Relaxed structures from a DFT study of HfCp2Cl2 adsorbed on bare θ-TaN(0001), ending in Ta

They can include metastable forms and reference structures, such as a clean host or a free molecule. Learned potentials proposed many of the starting structures, and made any amorphous part.

A slab (C10Cl2H10HfN36Ta48), relaxed in r2SCAN+rVV10 with the first 36 atoms held:
107
Lattice="10.1499 0 0 -5.0749 8.79 0 0 0 30" pbc="T T F"
Ta 0 0 5
Ta 5.075 0 5
Ta 2.537 1.465 5
Ta 7.612 1.465 5
Ta 0 2.93 5
Ta 5.075 2.93 5
Ta -2.537 4.395 5
Ta 2.537 4.395 5
Ta 0 5.86 5
Ta 5.075 5.86 5
Ta -2.537 7.325 5
Ta 2.537 7.325 5
N 3.383 0 6.44
N 8.458 0 6.44
N 0.846 1.465 6.44
N 5.921 1.465 6.44
N -1.692 2.93 6.44
N 3.383 2.93 6.44
N 0.846 4.395 6.44
N 5.921 4.395 6.44
N -1.692 5.86 6.44
N 3.383 5.86 6.44
N -4.229 7.325 6.44
N 0.846 7.325 6.44
Ta 0 0 7.88
Ta 5.075 0 7.88
Ta 2.537 1.465 7.88
Ta 7.612 1.465 7.88
Ta 0 2.93 7.88
Ta 5.075 2.93 7.88
Ta -2.537 4.395 7.88
Ta 2.537 4.395 7.88
Ta 0 5.86 7.88
Ta 5.075 5.86 7.88
Ta -2.537 7.325 7.88
Ta 2.537 7.325 7.88
N 3.382 0 9.324
N 0.846 1.464 9.323
N 5.919 1.467 9.322
N -1.692 2.93 9.325
N 3.383 2.93 9.324
N 0.846 4.394 9.322
N 5.919 4.395 9.326
N -1.692 5.858 9.323
N 3.384 5.858 9.325
N 0.846 7.326 9.322
N 5.919 7.322 9.322
N 3.381 8.789 9.322
Ta 5.073 0.004 10.766
Ta 2.536 1.464 10.769
Ta 7.61 1.467 10.766
Ta 0.004 2.926 10.768
Ta 5.074 2.934 10.774
Ta 2.537 4.395 10.765
Ta 7.611 4.395 10.77
Ta 0.007 5.862 10.766
Ta 5.074 5.859 10.772
Ta -2.539 7.321 10.764
Ta 2.537 7.324 10.769
Ta 5.07 8.784 10.764
N 0.843 1.45 12.185
N 5.925 1.462 12.187
N -1.683 2.927 12.18
N 3.383 2.921 12.192
N 0.832 4.393 12.181
N 5.918 4.404 12.204
N -1.68 5.856 12.177
N 3.387 5.87 12.191
N -4.227 7.324 12.191
N 0.844 7.335 12.187
N -1.699 8.789 12.179
N 3.374 8.788 12.182
Ta 0.019 0.014 13.626
Ta 5.082 0.003 13.64
Ta 7.617 1.447 13.643
Ta -2.485 4.386 13.643
Ta -0.05 5.861 13.644
Ta -2.517 7.35 13.634
Ta 2.533 1.43 13.651
Ta -0.038 2.917 13.66
Ta 5.065 2.926 13.653
Ta 2.495 4.395 13.66
Ta 5.077 5.881 13.708
Ta 2.527 7.348 13.657
C 3.342 5.837 15.391
C 3.766 3.489 15.521
C 5.127 4.248 15.585
H 5.531 6.5 15.588
C 2.677 4.517 15.75
H 2.786 6.722 15.794
C 4.785 5.692 15.935
H 3.648 2.602 16.148
H 5.945 3.798 16.157
H 2.077 4.451 16.649
H -2.459 5.898 16.575
H -3.414 8.223 17.491
C -2.822 6.079 17.583
C -3.307 7.316 18.073
Hf 4.923 5.733 18.152
H 7.554 4.095 18.573
C -2.878 5.136 18.636
Cl 3.27 7.305 18.657
Cl 4.153 3.666 18.96
C -3.658 7.141 19.431
C 6.75 5.79 19.78
H -4.078 7.894 20.079
H 6.565 5.333 20.741

A slab (C10Cl2H10HfN36Ta48), relaxed in r2SCAN+rVV10 with the first 36 atoms held:
107
Lattice="10.1499 0 0 -5.0749 8.79 0 0 0 30" pbc="T T F"
Ta 0 0 5
Ta 5.075 0 5
Ta 2.537 1.465 5
Ta 7.612 1.465 5
Ta 0 2.93 5
Ta 5.075 2.93 5
Ta -2.537 4.395 5
Ta 2.537 4.395 5
Ta 0 5.86 5
Ta 5.075 5.86 5
Ta -2.537 7.325 5
Ta 2.537 7.325 5
N 3.383 0 6.44
N 8.458 0 6.44
N 0.846 1.465 6.44
N 5.921 1.465 6.44
N -1.692 2.93 6.44
N 3.383 2.93 6.44
N 0.846 4.395 6.44
N 5.921 4.395 6.44
N -1.692 5.86 6.44
N 3.383 5.86 6.44
N -4.229 7.325 6.44
N 0.846 7.325 6.44
Ta 0 0 7.88
Ta 5.075 0 7.88
Ta 2.537 1.465 7.88
Ta 7.612 1.465 7.88
Ta 0 2.93 7.88
Ta 5.075 2.93 7.88
Ta -2.537 4.395 7.88
Ta 2.537 4.395 7.88
Ta 0 5.86 7.88
Ta 5.075 5.86 7.88
Ta -2.537 7.325 7.88
Ta 2.537 7.325 7.88
N 3.384 0.001 9.324
N 8.456 0.003 9.322
N 0.846 1.466 9.323
N 5.921 1.465 9.325
N -1.692 2.929 9.33
N 3.383 2.929 9.327
N 0.846 4.392 9.323
N 5.923 4.392 9.323
N -1.693 5.856 9.325
N 3.382 5.857 9.321
N 0.842 7.326 9.323
N 5.92 7.324 9.321
Ta 0 0.001 10.761
Ta 5.074 0.001 10.77
Ta 2.541 1.465 10.773
Ta 7.614 1.466 10.776
Ta 0.001 2.929 10.773
Ta 5.075 2.93 10.771
Ta -2.535 4.392 10.777
Ta 2.539 4.392 10.769
Ta -0.003 5.858 10.765
Ta 5.074 5.858 10.759
Ta -2.539 7.324 10.764
Ta 2.532 7.326 10.759
N 0.846 1.458 12.184
N 5.926 1.457 12.193
N -1.686 2.927 12.21
N 3.369 2.928 12.206
N 0.846 4.396 12.186
N 5.927 4.402 12.182
N -1.693 5.862 12.19
N 3.381 5.867 12.176
N 0.837 7.323 12.184
N 5.915 7.324 12.174
N -1.685 8.783 12.194
N 3.385 8.783 12.184
Ta 5.109 2.941 13.625
Ta 0.006 5.875 13.632
Ta 5.077 5.882 13.624
Ta -2.529 7.32 13.634
Ta 2.554 7.319 13.62
Ta 5.081 8.767 13.629
Ta 2.505 1.416 13.653
Ta 7.595 1.429 13.664
Ta 0.041 2.926 13.651
Ta 2.503 4.443 13.651
Ta 7.581 4.431 13.682
Ta 0.008 8.775 13.679
Cl 3.378 2.933 15.509
Cl 8.441 2.856 15.613
H 0.247 8.155 15.675
H -2.844 5.581 16.336
H 4.622 5.597 16.321
C 5.501 0.171 16.43
H 7.71 0.038 16.647
Hf 5.929 2.675 16.597
C 5.264 5.09 17.038
C 6.76 0.342 17.066
H 3.444 0.646 17.115
C 6.665 5.089 17.059
C 4.507 0.676 17.308
C 4.806 4.318 18.142
C 7.092 4.315 18.17
C 6.542 0.963 18.315
H 3.773 4.15 18.409
C 5.144 1.151 18.469
H -2.033 4.134 18.459
C 5.943 3.893 18.867
H 7.305 1.228 19.032
H 4.643 1.583 19.32
H 5.941 3.309 19.772

A slab (C10Cl2H10HfN36Ta48), relaxed in r2SCAN+rVV10 with the first 36 atoms held:
107
Lattice="10.1499 0 0 -5.0749 8.79 0 0 0 30" pbc="T T F"
Ta 0 0 5
Ta 5.075 0 5
Ta 2.537 1.465 5
Ta 7.612 1.465 5
Ta 0 2.93 5
Ta 5.075 2.93 5
Ta -2.537 4.395 5
Ta 2.537 4.395 5
Ta 0 5.86 5
Ta 5.075 5.86 5
Ta -2.537 7.325 5
Ta 2.537 7.325 5
N 3.383 0 6.44
N 8.458 0 6.44
N 0.846 1.465 6.44
N 5.921 1.465 6.44
N -1.692 2.93 6.44
N 3.383 2.93 6.44
N 0.846 4.395 6.44
N 5.921 4.395 6.44
N -1.692 5.86 6.44
N 3.383 5.86 6.44
N -4.229 7.325 6.44
N 0.846 7.325 6.44
Ta 0 0 7.88
Ta 5.075 0 7.88
Ta 2.537 1.465 7.88
Ta 7.612 1.465 7.88
Ta 0 2.93 7.88
Ta 5.075 2.93 7.88
Ta -2.537 4.395 7.88
Ta 2.537 4.395 7.88
Ta 0 5.86 7.88
Ta 5.075 5.86 7.88
Ta -2.537 7.325 7.88
Ta 2.537 7.325 7.88
N 3.381 0.001 9.322
N 0.846 1.464 9.326
N 5.921 1.466 9.323
N -1.69 2.929 9.322
N 3.38 2.929 9.326
N 0.846 4.393 9.326
N 5.921 4.392 9.322
N -1.691 5.86 9.324
N 3.381 5.857 9.322
N 0.844 7.323 9.323
N 5.919 7.325 9.323
N 3.384 8.789 9.324
Ta 0.001 0 10.77
Ta 5.073 0.006 10.764
Ta 2.536 1.464 10.772
Ta 7.616 1.465 10.765
Ta 0.004 2.929 10.773
Ta 5.073 2.929 10.769
Ta -2.535 4.394 10.766
Ta 2.536 4.394 10.771
Ta 0.001 5.858 10.77
Ta 5.072 5.853 10.763
Ta -2.542 7.327 10.765
Ta 2.534 7.322 10.765
N 0.852 1.461 12.202
N 5.926 1.468 12.182
N 3.379 2.929 12.201
N 8.451 2.929 12.182
N 0.851 4.398 12.202
N 5.926 4.388 12.182
N -1.692 5.865 12.176
N 3.384 5.865 12.184
N 0.836 7.33 12.178
N 5.912 7.317 12.177
N -1.691 8.783 12.185
N 3.384 8.783 12.177
Ta 7.601 1.467 13.64
Ta -0.007 2.932 13.643
Ta 7.598 4.386 13.642
Ta 5.092 5.893 13.628
Ta -2.522 7.285 13.64
Ta 2.555 7.36 13.642
Ta 0.015 8.752 13.63
Ta 5.048 8.761 13.65
Ta 2.562 1.439 13.696
Ta 5.09 2.927 13.653
Ta 2.56 4.422 13.694
Ta -0.03 5.891 13.652
C 3.374 2.931 15.357
C 1.096 2.134 15.534
C 1.099 3.724 15.539
H 4.432 2.932 15.731
C 2.518 1.769 15.899
C 2.519 4.088 15.896
H 2.857 0.741 16.027
H 0.343 1.621 16.134
H 0.346 4.239 16.137
H 2.856 5.096 16.118
H 5.254 1.557 17.353
H 5.255 4.251 17.429
Hf 2.416 2.896 17.94
C 4.805 2.172 18.121
C 4.805 3.594 18.161
Cl 0.988 1.134 18.688
Cl 1.018 4.679 18.705
C 4.138 1.705 19.273
C 4.14 3.996 19.34
H 3.945 0.673 19.519
H 3.95 5.013 19.645
C 3.715 2.831 20.021
H 3.139 2.805 20.933

A slab (C10Cl2H10HfN36Ta48), relaxed in r2SCAN+rVV10 with the first 36 atoms held:
107
Lattice="10.1499 0 0 -5.0749 8.79 0 0 0 30" pbc="T T F"
Ta 0 0 5
Ta 5.075 0 5
Ta 2.537 1.465 5
Ta 7.612 1.465 5
Ta 0 2.93 5
Ta 5.075 2.93 5
Ta -2.537 4.395 5
Ta 2.537 4.395 5
Ta 0 5.86 5
Ta 5.075 5.86 5
Ta -2.537 7.325 5
Ta 2.537 7.325 5
N 3.383 0 6.44
N 8.458 0 6.44
N 0.846 1.465 6.44
N 5.921 1.465 6.44
N -1.692 2.93 6.44
N 3.383 2.93 6.44
N 0.846 4.395 6.44
N 5.921 4.395 6.44
N -1.692 5.86 6.44
N 3.383 5.86 6.44
N -4.229 7.325 6.44
N 0.846 7.325 6.44
Ta 0 0 7.88
Ta 5.075 0 7.88
Ta 2.537 1.465 7.88
Ta 7.612 1.465 7.88
Ta 0 2.93 7.88
Ta 5.075 2.93 7.88
Ta -2.537 4.395 7.88
Ta 2.537 4.395 7.88
Ta 0 5.86 7.88
Ta 5.075 5.86 7.88
Ta -2.537 7.325 7.88
Ta 2.537 7.325 7.88
N 3.381 0.002 9.324
N 8.457 0.001 9.321
N 0.848 1.466 9.323
N 5.921 1.467 9.323
N -1.691 2.93 9.327
N 3.383 2.929 9.329
N 0.846 4.393 9.325
N 5.922 4.392 9.323
N -1.691 5.858 9.324
N 3.381 5.856 9.322
N 0.842 7.323 9.323
N 5.919 7.324 9.321
Ta 5.072 0.001 10.764
Ta 10.148 0.001 10.76
Ta 2.54 1.467 10.778
Ta 7.614 1.466 10.769
Ta -0.001 2.929 10.771
Ta 5.075 2.93 10.773
Ta -2.534 4.394 10.773
Ta 2.539 4.393 10.775
Ta -0.001 5.857 10.769
Ta 5.074 5.857 10.761
Ta -2.54 7.324 10.764
Ta 2.532 7.323 10.759
N 0.854 1.456 12.183
N 5.922 1.463 12.185
N 3.389 2.93 12.21
N 8.444 2.929 12.204
N 0.85 4.402 12.193
N 5.922 4.4 12.185
N -1.686 5.866 12.194
N 3.385 5.864 12.182
N 0.837 7.324 12.182
N 5.915 7.323 12.174
N -1.694 8.786 12.191
N 3.381 8.781 12.176
Ta 0.034 2.917 13.625
Ta 5.083 5.88 13.63
Ta -2.528 7.329 13.636
Ta 2.553 7.331 13.619
Ta 0.002 8.775 13.631
Ta 5.075 8.77 13.625
Ta 2.506 1.43 13.684
Ta 7.579 1.414 13.65
Ta 5.116 2.929 13.651
Ta 2.519 4.431 13.663
Ta 7.582 4.441 13.653
Ta 0.01 5.878 13.678
Cl 8.451 2.929 15.508
Cl 3.368 3.036 15.62
H 0.237 6.493 15.684
H 2.25 0.287 16.32
H 9.713 0.262 16.309
C 0.418 5.693 16.443
Hf 0.858 3.191 16.596
H 2.627 5.833 16.663
C 0.205 0.77 17.024
C 1.607 0.776 17.043
H -1.637 5.207 17.121
C 1.677 5.525 17.08
C -0.575 5.18 17.316
C -0.253 1.536 18.132
C 2.032 1.547 18.157
C 1.458 4.899 18.327
H 3.057 1.731 18.445
H 8.863 1.7 18.401
C 0.062 4.702 18.476
C 0.883 1.963 18.857
H 2.222 4.634 19.044
H -0.439 4.263 19.324
H 0.88 2.543 19.764

A slab (C10Cl2H10HfN36Ta48), relaxed in r2SCAN+rVV10 with the first 36 atoms held:
107
Lattice="10.1499 0 0 -5.0749 8.79 0 0 0 30" pbc="T T F"
Ta 0 0 5
Ta 5.075 0 5
Ta 2.537 1.465 5
Ta 7.612 1.465 5
Ta 0 2.93 5
Ta 5.075 2.93 5
Ta -2.537 4.395 5
Ta 2.537 4.395 5
Ta 0 5.86 5
Ta 5.075 5.86 5
Ta -2.537 7.325 5
Ta 2.537 7.325 5
N 3.383 0 6.44
N 8.458 0 6.44
N 0.846 1.465 6.44
N 5.921 1.465 6.44
N -1.692 2.93 6.44
N 3.383 2.93 6.44
N 0.846 4.395 6.44
N 5.921 4.395 6.44
N -1.692 5.86 6.44
N 3.383 5.86 6.44
N -4.229 7.325 6.44
N 0.846 7.325 6.44
Ta 0 0 7.88
Ta 5.075 0 7.88
Ta 2.537 1.465 7.88
Ta 7.612 1.465 7.88
Ta 0 2.93 7.88
Ta 5.075 2.93 7.88
Ta -2.537 4.395 7.88
Ta 2.537 4.395 7.88
Ta 0 5.86 7.88
Ta 5.075 5.86 7.88
Ta -2.537 7.325 7.88
Ta 2.537 7.325 7.88
N 0.844 1.458 9.324
N 5.92 1.463 9.32
N 3.381 2.928 9.322
N 8.458 2.928 9.318
N 0.847 4.395 9.32
N 5.919 4.393 9.319
N -1.692 5.864 9.323
N 3.381 5.863 9.327
N -4.23 7.327 9.33
N 0.849 7.327 9.324
N -1.693 8.786 9.328
N 3.387 8.786 9.331
Ta 5.076 -0.001 10.769
Ta 2.538 1.461 10.769
Ta 7.616 1.461 10.762
Ta -0.002 2.924 10.757
Ta 5.071 2.926 10.759
Ta -2.538 4.394 10.754
Ta 2.534 4.398 10.764
Ta -0.001 5.866 10.761
Ta 5.072 5.859 10.765
Ta -2.539 7.326 10.783
Ta 2.539 7.326 10.782
Ta 5.075 8.788 10.789
N 0.843 1.464 12.187
N 5.923 1.473 12.179
N -1.692 2.937 12.173
N 3.379 2.931 12.176
N 0.842 4.394 12.169
N 5.932 4.366 12.15
N -1.689 5.855 12.179
N 3.362 5.87 12.197
N 0.846 7.326 12.191
N 5.914 7.326 12.225
N -1.689 8.785 12.225
N 3.391 8.782 12.223
Ta 5.105 0.004 13.625
Ta 2.486 1.506 13.627
Ta 7.593 1.517 13.641
Ta 5.096 2.947 13.634
Ta 0.028 2.958 13.613
Ta -2.51 4.403 13.621
Ta 0.02 5.848 13.616
Ta 5.096 5.802 13.59
Ta 2.522 4.357 13.652
Ta -2.575 7.267 13.685
Ta 2.53 7.346 13.743
Ta 0 0.026 13.751
C 8.382 0.207 15.35
Cl 3.443 0.082 15.467
H 7.71 1.125 15.616
Cl 4.136 4.445 15.611
H 1.738 7.342 15.769
C 2.767 7.723 15.996
C 9.682 0.347 16.147
H 0.075 1.286 16.11
Hf 5.298 6.792 16.304
H -1.667 6.362 16.476
H 7.064 4.118 16.553
C -2.522 6.199 17.114
C 6.883 5.002 17.154
C 3.269 7.642 17.322
C 4.347 8.55 17.449
C 5.873 5.154 18.14
H 2.854 7.021 18.105
C -3.073 7.099 18.054
H -2.725 8.102 18.256
H 9.902 0.068 18.364
H 5.138 4.412 18.416
C 6.001 6.439 18.703
H 5.377 6.849 19.482

The free adsorbate (C10Cl2H10Hf), relaxed in r2SCAN+rVV10:
23
C10Cl2H10Hf
Hf -0.459 -0.109 0.491
C -0.091 -1.139 -1.739
C -1.287 -1.722 -1.265
C -2.262 -0.709 -1.166
C -1.68 0.503 -1.617
C -0.344 0.241 -1.973
H 0.838 -1.658 -1.915
H -1.414 -2.75 -0.968
H -3.261 -0.824 -0.777
H -2.168 1.464 -1.638
H 0.364 0.96 -2.353
C 1.907 -0.475 1.214
C 1.956 0.382 0.097
C 1.337 1.607 0.456
C 0.952 1.513 1.816
C 1.287 0.23 2.279
H 2.258 -1.495 1.254
H 2.377 0.144 -0.867
H 1.206 2.467 -0.182
H 0.435 2.274 2.376
H 1.072 -0.169 3.257
Cl -2.134 1.332 1.414
Cl -0.888 -2.065 1.805

A slab (C10Cl2H10HfN36Ta48), relaxed in rev-vdW-DF2 with the first 36 atoms held:
107
Lattice="10.1844 0 0 -5.0922 8.8199 0 0 0 30.102" pbc="T T F"
Ta 0 0 5.017
Ta 5.092 0 5.017
Ta 2.546 1.47 5.017
Ta 7.638 1.47 5.017
Ta 0 2.94 5.017
Ta 5.092 2.94 5.017
Ta -2.546 4.41 5.017
Ta 2.546 4.41 5.017
Ta 0 5.88 5.017
Ta 5.092 5.88 5.017
Ta -2.546 7.35 5.017
Ta 2.546 7.35 5.017
N 3.394 0 6.462
N 8.487 0 6.462
N 0.849 1.47 6.462
N 5.941 1.47 6.462
N -1.698 2.94 6.462
N 3.395 2.94 6.462
N 0.849 4.41 6.462
N 5.941 4.41 6.462
N -1.698 5.88 6.462
N 3.394 5.88 6.462
N -4.243 7.35 6.462
N 0.849 7.35 6.462
Ta 0 0 7.907
Ta 5.092 0 7.907
Ta 2.546 1.47 7.907
Ta 7.638 1.47 7.907
Ta 0 2.94 7.907
Ta 5.092 2.94 7.907
Ta -2.546 4.41 7.907
Ta 2.546 4.41 7.907
Ta 0 5.88 7.907
Ta 5.092 5.88 7.907
Ta -2.546 7.35 7.907
Ta 2.546 7.35 7.907
N 3.394 0 9.356
N 8.485 -0.001 9.355
N 0.849 1.469 9.356
N 5.94 1.473 9.355
N -1.697 2.94 9.357
N 3.395 2.94 9.356
N 0.849 4.409 9.354
N 5.94 4.41 9.357
N -1.697 5.878 9.355
N 3.396 5.878 9.356
N 5.94 7.347 9.355
N 0.849 7.351 9.355
Ta 5.091 0.004 10.804
Ta 2.546 1.47 10.805
Ta 7.636 1.472 10.803
Ta 0.005 2.936 10.804
Ta 5.092 2.944 10.81
Ta 2.546 4.41 10.799
Ta 7.637 4.41 10.805
Ta 0.007 5.883 10.803
Ta 5.091 5.879 10.807
Ta -2.547 7.346 10.801
Ta 2.546 7.349 10.805
Ta 5.088 8.814 10.801
N 3.388 0.001 12.22
N 0.847 1.455 12.226
N 5.945 1.47 12.231
N -1.688 2.936 12.219
N 3.394 2.933 12.231
N 0.837 4.408 12.223
N 5.939 4.421 12.242
N -1.685 5.877 12.217
N 3.4 5.888 12.232
N 5.942 7.346 12.233
N 0.849 7.36 12.23
N 3.386 8.817 12.224
Ta 0.018 0.01 13.669
Ta 5.099 0.006 13.685
Ta 2.543 1.44 13.693
Ta 7.643 1.454 13.687
Ta -0.037 2.93 13.701
Ta 5.079 2.941 13.698
Ta -2.494 4.403 13.682
Ta 2.507 4.411 13.7
Ta -0.049 5.877 13.688
Ta -2.528 7.37 13.678
Ta 2.537 7.373 13.698
Ta 5.094 5.893 13.752
C 3.349 5.863 15.445
C 3.764 3.509 15.585
H 5.552 6.512 15.643
C 5.121 4.259 15.65
C 2.676 4.544 15.8
H 2.788 6.758 15.844
C 4.793 5.71 15.996
H 3.636 2.615 16.212
H 5.945 3.801 16.219
H 2.053 4.479 16.694
H -2.434 5.683 16.711
H -3.326 8.152 17.256
C -2.819 6.014 17.679
C -3.273 7.329 17.971
Hf 4.925 5.823 18.225
Cl 3.262 7.408 18.693
C -2.936 5.234 18.858
H 7.498 4.18 18.958
Cl 4.159 3.759 19.061
C -3.669 7.365 19.332
C -3.471 6.067 19.881
H -4.079 8.225 19.855
H 6.49 5.761 20.901

A slab (C10Cl2H10HfN36Ta48), relaxed in vdW-DF2 with the first 36 atoms held:
107
Lattice="10.427 0 0 -5.2135 9.03 0 0 0 30.819" pbc="T T F"
Ta 0 0 5.137
Ta 5.214 0 5.137
Ta 2.606 1.505 5.137
Ta 7.82 1.505 5.137
Ta 0 3.01 5.137
Ta 5.214 3.01 5.137
Ta -2.606 4.515 5.137
Ta 2.606 4.515 5.137
Ta 0 6.02 5.137
Ta 5.213 6.02 5.137
Ta -2.606 7.525 5.137
Ta 2.606 7.525 5.137
N 3.475 0 6.616
N 8.689 0 6.616
N 0.869 1.505 6.616
N 6.083 1.505 6.616
N -1.738 3.01 6.616
N 3.475 3.01 6.616
N 0.869 4.515 6.616
N 6.083 4.515 6.616
N -1.738 6.02 6.616
N 3.475 6.02 6.616
N -4.345 7.525 6.616
N 0.869 7.525 6.616
Ta 0 0 8.095
Ta 5.214 0 8.095
Ta 2.606 1.505 8.095
Ta 7.82 1.505 8.095
Ta 0 3.01 8.095
Ta 5.214 3.01 8.095
Ta -2.606 4.515 8.095
Ta 2.606 4.515 8.095
Ta 0 6.02 8.095
Ta 5.213 6.02 8.095
Ta -2.606 7.525 8.095
Ta 2.606 7.525 8.095
N 3.475 0 9.577
N 8.686 -0.001 9.577
N 0.869 1.504 9.576
N 6.08 1.508 9.578
N -1.738 3.01 9.578
N 3.477 3.01 9.579
N 0.87 4.514 9.577
N 6.08 4.515 9.58
N -1.737 6.019 9.576
N 3.477 6.018 9.58
N 0.87 7.526 9.577
N 6.081 7.521 9.576
Ta 5.212 0.005 11.061
Ta 2.607 1.505 11.061
Ta 7.816 1.509 11.061
Ta 0.006 3.006 11.06
Ta 5.211 3.016 11.074
Ta 2.609 4.515 11.064
Ta 7.819 4.516 11.062
Ta 0.01 6.023 11.06
Ta 5.211 6.018 11.069
Ta -2.608 7.52 11.056
Ta 2.606 7.523 11.066
Ta 5.207 9.023 11.056
N 0.864 1.487 12.499
N 6.081 1.508 12.517
N -1.728 3.011 12.497
N 3.475 3.006 12.523
N 0.867 4.511 12.51
N 6.077 4.528 12.532
N -1.721 6.016 12.496
N 3.481 6.025 12.527
N 0.872 7.539 12.512
N 6.08 7.518 12.516
N -1.748 9.028 12.497
N 3.461 9.028 12.507
Ta 0.019 0.02 13.994
Ta 5.223 0.007 14.015
Ta 2.591 1.454 14.011
Ta 7.818 1.488 14.018
Ta -0.046 2.996 14.024
Ta -2.542 4.507 14.005
Ta -0.05 6.018 14.015
Ta -2.584 7.551 14.004
Ta 2.597 7.558 14.033
Ta 5.198 3.015 14.051
Ta 2.554 4.506 14.07
Ta 5.226 6.048 14.085
C 3.487 6.014 15.909
C 3.917 3.655 16.046
H 5.695 6.627 16.035
C 5.258 4.391 16.084
C 2.813 4.684 16.202
H 2.932 6.892 16.292
C 4.951 5.854 16.427
H 3.795 2.76 16.649
H 6.081 3.933 16.628
H 2.152 4.601 17.056
H -2.467 5.834 17.154
H -2.897 8.367 17.925
C -2.803 6.144 18.134
C -3.01 7.492 18.548
Hf 5.123 6.363 18.646
Cl 3.899 8.406 18.7
C 7.353 5.293 19.245
H 7.417 4.215 19.251
Cl 3.812 4.665 19.688
C -3.405 7.475 19.916
C -3.447 6.116 20.348
H -3.644 8.339 20.516
H 6.708 5.77 21.333

A slab (C10Cl2H10HfN36Ta48), relaxed in rev-vdW-DF2 with the first 36 atoms held:
107
Lattice="10.1844 0 0 -5.0922 8.8199 0 0 0 30.102" pbc="T T F"
Ta 0 0 5.017
Ta 5.092 0 5.017
Ta 2.546 1.47 5.017
Ta 7.638 1.47 5.017
Ta 0 2.94 5.017
Ta 5.092 2.94 5.017
Ta -2.546 4.41 5.017
Ta 2.546 4.41 5.017
Ta 0 5.88 5.017
Ta 5.092 5.88 5.017
Ta -2.546 7.35 5.017
Ta 2.546 7.35 5.017
N 3.394 0 6.462
N 8.487 0 6.462
N 0.849 1.47 6.462
N 5.941 1.47 6.462
N -1.698 2.94 6.462
N 3.395 2.94 6.462
N 0.849 4.41 6.462
N 5.941 4.41 6.462
N -1.698 5.88 6.462
N 3.394 5.88 6.462
N -4.243 7.35 6.462
N 0.849 7.35 6.462
Ta 0 0 7.907
Ta 5.092 0 7.907
Ta 2.546 1.47 7.907
Ta 7.638 1.47 7.907
Ta 0 2.94 7.907
Ta 5.092 2.94 7.907
Ta -2.546 4.41 7.907
Ta 2.546 4.41 7.907
Ta 0 5.88 7.907
Ta 5.092 5.88 7.907
Ta -2.546 7.35 7.907
Ta 2.546 7.35 7.907
N 8.487 2.938 9.35
N 0.847 1.464 9.356
N 5.94 1.469 9.351
N 3.393 2.938 9.354
N 0.85 4.41 9.353
N 5.939 4.408 9.351
N -1.698 5.885 9.355
N 3.393 5.883 9.358
N -4.244 7.352 9.361
N 0.851 7.352 9.355
N -1.698 8.817 9.36
N 3.399 8.817 9.362
Ta 5.093 0 10.805
Ta 2.547 1.466 10.806
Ta 7.642 1.467 10.798
Ta -0.002 2.935 10.794
Ta 5.088 2.936 10.796
Ta -2.546 4.41 10.791
Ta 2.543 4.413 10.8
Ta -0.001 5.886 10.798
Ta 5.089 5.879 10.801
Ta -2.547 7.352 10.82
Ta 2.547 7.352 10.815
Ta -5.091 8.819 10.825
N 0.846 1.468 12.23
N 5.944 1.479 12.22
N -1.697 2.945 12.215
N 3.391 2.942 12.221
N 0.847 4.409 12.21
N 5.952 4.382 12.194
N -1.696 5.876 12.222
N 3.371 5.893 12.234
N 0.85 7.352 12.232
N 5.933 7.352 12.265
N -1.694 8.815 12.264
N 3.404 8.812 12.261
Ta 5.107 5.824 13.634
Ta 5.122 0.003 13.667
Ta 2.497 1.511 13.673
Ta 7.621 1.521 13.681
Ta 0.028 2.968 13.658
Ta 5.118 2.95 13.678
Ta -2.522 4.417 13.666
Ta 2.525 4.38 13.695
Ta 0.022 5.869 13.66
Ta -2.585 7.294 13.73
Ta 0 0.024 13.792
Ta 2.544 7.368 13.78
C 8.414 0.207 15.394
Cl 3.459 0.083 15.516
H 7.731 1.127 15.667
Cl 4.151 4.45 15.659
H 1.755 7.357 15.814
C 2.793 7.742 16.035
C 9.72 0.353 16.188
H 0.074 1.305 16.156
Hf 5.35 6.82 16.344
H -1.647 6.353 16.506
H 7.081 4.116 16.608
C 6.911 5.014 17.206
C -2.508 6.206 17.153
C 3.306 7.652 17.363
C 4.378 8.574 17.493
C -3.043 7.123 18.094
C 5.904 5.19 18.199
H 2.884 7.029 18.152
H -2.676 8.129 18.289
H 9.945 0.076 18.416
H 5.156 4.454 18.488
C 6.056 6.481 18.755
H 5.44 6.908 19.542
